Relaxed structures: P63/mmc Mg(0001) on P21/c Ba3P14(011)

12 cells of Mg(0001) on 1 of Ba3P14(011), with [11-20] along [100]; the film is strained by +4.0% and +0.4% in the plane and −1.0% along its normal. The learned potential PET-MAD placed the film on the substrate, for up to three pairs of terminations. DFT then relaxed up to 6 Å on each side of the interface, with the rest of the substrate held and the rest of the film rigid, and the same atoms of each slab alone.

The interface (Ba18Mg60P84), relaxed in r2SCAN+rVV10:
162
Lattice="6.5364 0 0 -0.0787 16.3874 0 0 0 51.2" pbc="T T F"
P 4.071 11.385 6.782
P 2.618 12.715 7.59
Ba 1.802 9.456 8.253
P 5.427 11.335 8.493
P 5.768 13.468 8.876
P 3.735 14.065 8.981
P 0.5 6.123 9.32
P 2.545 6.594 9.818
P 2.622 12.314 9.875
P 4.075 10.745 10.134
P 5.818 7.809 10.221
Ba 1.182 15.764 10.257
P 5.298 1.695 10.695
P 6.01 5.808 11.283
P 0.719 9.046 11.256
Ba 3.244 4.07 11.799
P 2.201 7.535 11.781
Ba 6.396 12.137 11.848
P 4.102 0.326 11.922
P 0.238 2.201 12.181
P 5.551 15.292 12.562
P 0.911 6.112 12.854
P 0.51 0.304 13.429
Ba 5.051 8.326 13.593
P 3.471 12.188 13.593
P 2.025 13.774 13.646
P 3.746 1.392 13.812
P 5.771 1.986 14.22
P 2.464 10.351 14.351
P 3.962 5.451 14.699
P 0.439 10.898 14.82
P 0.8 13.013 15.3
Ba 4.478 15.013 15.553
P 2.562 6.705 15.761
P 3.739 11.548 15.773
Ba 1.822 3.24 15.981
P 5.5 5.24 16.235
P 5.862 7.355 16.715
P 2.339 12.802 16.835
P 3.837 7.902 17.183
P 0.529 16.267 17.315
P 2.633 0.473 17.723
P 4.275 4.479 17.888
P 2.829 6.065 17.941
Ba 1.25 9.927 17.942
P 5.869 1.562 18.106
P 5.333 12.089 18.648
P 0.733 2.911 19.044
P 6.058 16.008 19.285
P 2.271 1.482 19.643
Ba 6.458 6.084 19.726
Ba 3.15 14.278 19.726
P 4.108 10.687 19.809
P 0.243 12.548 20.167
P 5.646 9.258 20.409
P 1.046 0.08 20.804
P 0.51 10.607 21.347
Ba 5.13 2.242 21.51
P 3.55 6.104 21.511
P 2.104 7.689 21.564
P 3.746 11.695 21.729
P 5.771 12.289 22.138
P 2.543 4.266 22.269
P 3.962 15.754 22.617
P 0.517 4.813 22.738
P 0.879 6.929 23.217
Ba 4.557 8.928 23.471
P 2.64 0.621 23.679
P 3.818 5.464 23.691
Ba 1.822 13.543 23.899
P 5.5 15.543 24.152
P 5.94 1.271 24.632
P 2.417 6.717 24.753
P 3.915 1.818 25.101
P 0.608 10.183 25.232
P 2.633 10.776 25.64
P 4.275 14.782 25.806
Ba 1.328 3.843 25.859
P 2.829 16.368 25.859
P 5.878 11.873 26.049
P 5.484 6.087 26.549
P 0.742 13.26 26.933
P 6.169 9.957 27.282
P 2.301 11.847 27.538
Ba 6.495 0.008 27.581
P 4.187 4.669 27.623
Ba 3.146 8.103 27.648
P 5.696 3.155 28.126
P 0.369 6.402 28.13
P 1.124 10.457 28.763
P 2.315 1.4 29.225
P 0.584 4.382 29.191
Ba 5.155 12.643 29.341
P 3.632 16.154 29.439
P 3.85 5.61 29.583
P 5.895 6.088 30.098
P 2.558 14.45 30.433
P 0.503 15.061 30.665
P 0.924 0.834 30.835
Ba 4.615 2.818 31.054
P 3.74 15.783 31.765
P 2.379 0.867 32.501
Mg 1.876 4.764 34.12
Mg 0.247 7.497 34.089
Mg 3.515 7.49 34.108
Mg 1.875 10.211 34.084
Mg 5.135 10.217 34.075
Mg 0.205 12.902 34.121
Mg 3.504 12.912 34.136
Mg 5.115 15.678 34.167
Mg 0.214 2.061 34.273
Mg 5.165 4.803 34.254
Mg 1.772 15.546 34.325
Mg 3.597 2.131 34.434
Mg 1.881 6.656 36.724
Mg 5.156 6.675 36.75
Mg 0.237 9.378 36.719
Mg 3.502 9.378 36.722
Mg 1.851 12.097 36.732
Mg 5.121 12.084 36.742
Mg 1.892 1.162 36.817
Mg 5.185 1.152 36.822
Mg 0.264 3.913 36.787
Mg 3.527 3.946 36.823
Mg 0.176 14.801 36.771
Mg 3.486 14.822 36.753
Mg 0.27 2.027 39.32
Mg 3.538 2.027 39.32
Mg 1.891 4.759 39.32
Mg 5.159 4.759 39.32
Mg 0.244 7.49 39.32
Mg 3.512 7.49 39.32
Mg 1.865 10.221 39.32
Mg 5.133 10.221 39.32
Mg 0.218 12.952 39.32
Mg 3.486 12.952 39.32
Mg 1.839 15.684 39.32
Mg 5.107 15.684 39.32
Mg 1.902 1.165 41.889
Mg 5.17 1.165 41.889
Mg 0.255 3.896 41.889
Mg 3.523 3.896 41.889
Mg 1.876 6.627 41.889
Mg 5.144 6.627 41.889
Mg 0.229 9.358 41.889
Mg 3.497 9.358 41.889
Mg 1.85 12.089 41.889
Mg 5.118 12.089 41.889
Mg 0.203 14.821 41.889
Mg 3.471 14.821 41.889
Mg 0.27 2.027 44.475
Mg 3.538 2.027 44.475
Mg 1.891 4.759 44.475
Mg 5.159 4.759 44.475
Mg 0.244 7.49 44.475
Mg 3.512 7.49 44.475
Mg 1.865 10.221 44.475
Mg 5.133 10.221 44.475
Mg 0.217 12.952 44.475
Mg 3.486 12.952 44.475
Mg 1.839 15.684 44.475
Mg 5.107 15.684 44.475

The strained slab of P63/mmc Mg(0001) alone (Mg60), relaxed in r2SCAN+rVV10:
60
Lattice="6.5364 0 0 -0.0787 16.3874 0 0 0 24" pbc="T T F"
Mg 0.298 2.043 6.85
Mg 1.917 4.774 6.849
Mg 5.186 4.775 6.847
Mg 0.27 7.505 6.85
Mg 3.539 7.504 6.85
Mg 1.892 10.236 6.85
Mg 5.16 10.235 6.85
Mg 0.243 12.966 6.849
Mg 3.514 12.967 6.848
Mg 5.135 15.698 6.848
Mg 3.565 2.041 6.854
Mg 1.865 15.699 6.853
Mg 1.929 1.19 9.436
Mg 5.2 1.19 9.434
Mg 0.283 3.922 9.433
Mg 3.552 3.922 9.432
Mg 1.904 6.654 9.433
Mg 5.173 6.653 9.433
Mg 0.258 9.385 9.434
Mg 3.526 9.385 9.434
Mg 1.879 12.117 9.432
Mg 5.147 12.115 9.434
Mg 0.231 14.845 9.434
Mg 3.501 14.847 9.433
Mg 0.3 2.037 11.998
Mg 3.568 2.037 11.998
Mg 1.921 4.768 11.998
Mg 5.189 4.768 11.998
Mg 0.274 7.5 11.998
Mg 3.542 7.5 11.998
Mg 1.895 10.231 11.998
Mg 5.163 10.231 11.998
Mg 0.247 12.962 11.998
Mg 3.516 12.962 11.998
Mg 1.868 15.693 11.998
Mg 5.137 15.693 11.998
Mg 1.932 1.174 14.567
Mg 5.2 1.174 14.567
Mg 0.285 3.906 14.567
Mg 3.553 3.906 14.567
Mg 1.906 6.637 14.567
Mg 5.174 6.637 14.567
Mg 0.259 9.368 14.567
Mg 3.527 9.368 14.567
Mg 1.88 12.099 14.567
Mg 5.148 12.099 14.567
Mg 0.232 14.831 14.567
Mg 3.501 14.831 14.567
Mg 0.3 2.037 17.153
Mg 3.568 2.037 17.153
Mg 1.921 4.769 17.153
Mg 5.189 4.769 17.153
Mg 0.273 7.5 17.153
Mg 3.542 7.5 17.153
Mg 1.894 10.231 17.153
Mg 5.163 10.231 17.153
Mg 0.247 12.962 17.153
Mg 3.515 12.962 17.153
Mg 1.868 15.693 17.153
Mg 5.136 15.693 17.153
